Relaxed point defects in Mg2CuLiTe3 (Cmcm)

Each is one defect in a periodic cell, named by the atoms that it adds and removes. Nearby atoms may have rearranged, and its site needn't be the most stable one. Unless it was free, the lattice is the bulk crystal's, which may come from another functional.

One interstitial H atom (Cu4HLi4Mg8Te12, net moment 1 μB), relaxed in r2SCAN with the lattice free:
29
Lattice="-2.3099 -7.3763 -0.0004 -6.9342 7.3778 0.0004 6.9319 7.375 -12.2682" pbc="T T T"
Mg 4.662 2.481 -11.704
Mg 2.275 9.835 -11.713
Te -0.064 5.289 -11.38
Te 4.692 5.322 -11.364
Li 2.333 -0.17 -9.222
Cu -0.686 3.843 -9.226
H -2.304 3.89 -9.245
Li -0.006 7.078 -9.225
Te 2.253 8.632 -9.224
Te -2.237 8.656 -9.223
Cu -1.613 11.238 -9.225
Te -4.552 5.32 -7.085
Te -0.064 5.287 -7.07
Mg -0.035 2.457 -6.736
Mg -2.272 9.858 -6.742
Mg 0.008 -2.586 -5.667
Mg -2.313 4.838 -5.478
Te 2.321 1.957 -5.284
Te -2.316 1.979 -5.171
Te 0.001 -1.358 -3.195
Cu -6.931 3.44 -3.156
Li -2.309 0.121 -3.056
Li -4.621 7.498 -3.122
Cu -2.307 3.439 -3.023
Te -2.311 6.019 -2.986
Te -6.938 1.981 -1.007
Te -2.301 1.958 -0.894
Mg -6.936 4.84 -0.702
Mg -4.614 -2.584 -0.513
